Relaxed structures: SbTeBr

Sheets with different numbers of (0001) layers were taken from layered SbTeBr, stacked as in the bulk. Each sheet stands free in vacuum, and its atoms and in-plane lattice relaxed.

A sheet of SbTeBr (P3m1), 1 layer, relaxed in r2SCAN+D3(BJ):
3
Lattice="4.1871 0 0 -2.0936 3.6262 0 0 0 16.62" pbc="T T F"
Te 2.094 1.209 6.535
Sb 0 0 8.253
Br 0 2.417 10.051

A sheet of SbTeBr (P3m1), 1 layer, relaxed in rVV10:
3
Lattice="4.2485 0 0 -2.1242 3.6793 0 0 0 16.62" pbc="T T F"
Te 2.124 1.226 6.503
Sb 0 0 8.254
Br 0 2.453 10.083

A sheet of SbTeBr (P3m1), 2 layers, relaxed in r2SCAN+D3(BJ):
6
Lattice="4.1892 0 0 -2.0946 3.628 0 0 0 23.1753" pbc="T T F"
Te 2.095 1.209 6.489
Sb 0 0 8.202
Br 0 2.419 10.002
Te 2.095 1.209 13.141
Sb 0 0 14.856
Br 0 2.419 16.655

A sheet of SbTeBr (P3m1), 2 layers, relaxed in rVV10:
6
Lattice="4.2597 0 0 -2.1299 3.689 0 0 0 23.1753" pbc="T T F"
Te 2.13 1.23 6.516
Sb 0 0 8.257
Br 0 2.459 10.094
Te 2.13 1.23 13.053
Sb 0 0 14.799
Br 0 2.459 16.627

A sheet of SbTeBr (P3m1), 3 layers, relaxed in r2SCAN+D3(BJ):
9
Lattice="4.1905 0 0 -2.0953 3.6291 0 0 0 29.7305" pbc="T T F"
Te 2.095 1.21 6.451
Sb 0 0 8.16
Br 0 2.419 9.962
Te 2.095 1.21 13.094
Sb 0 0 14.803
Br 0 2.419 16.609
Te 2.095 1.21 19.737
Sb 0 0 21.451
Br 0 2.419 23.251

A sheet of SbTeBr (P3m1), 3 layers, relaxed in rVV10:
9
Lattice="4.2654 0 0 -2.1327 3.6939 0 0 0 29.7305" pbc="T T F"
Te 2.133 1.231 6.549
Sb 0 0 8.283
Br 0 2.463 10.122
Te 2.133 1.231 13.062
Sb 0 0 14.799
Br 0 2.463 16.646
Te 2.133 1.231 19.581
Sb 0 0 21.323
Br 0 2.463 23.152

A sheet of SbTeBr (P3m1), 5 layers, relaxed in r2SCAN+D3(BJ):
15
Lattice="4.1901 0 0 -2.0951 3.6288 0 0 0 42.841" pbc="T T F"
Te 2.095 1.21 6.39
Sb 0 0 8.09
Br 0 2.419 9.902
Te 2.095 1.21 13.019
Sb 0 0 14.725
Br 0 2.419 16.549
Te 2.095 1.21 19.647
Sb 0 0 21.352
Br 0 2.419 23.177
Te 2.095 1.21 26.272
Sb 0 0 27.978
Br 0 2.419 29.803
Te 2.095 1.21 32.907
Sb 0 0 34.618
Br 0 2.419 36.426

A sheet of SbTeBr (P3m1), 5 layers, relaxed in rVV10:
15
Lattice="4.2694 0 0 -2.1347 3.6974 0 0 0 42.841" pbc="T T F"
Te 2.135 1.232 6.655
Sb 0 0 8.377
Br 0 2.465 10.224
Te 2.135 1.232 13.143
Sb 0 0 14.872
Br 0 2.465 16.736
Te 2.135 1.232 19.619
Sb 0 0 21.346
Br 0 2.465 23.214
Te 2.135 1.232 26.09
Sb 0 0 27.819
Br 0 2.465 29.687
Te 2.135 1.232 32.588
Sb 0 0 34.324
Br 0 2.465 36.161
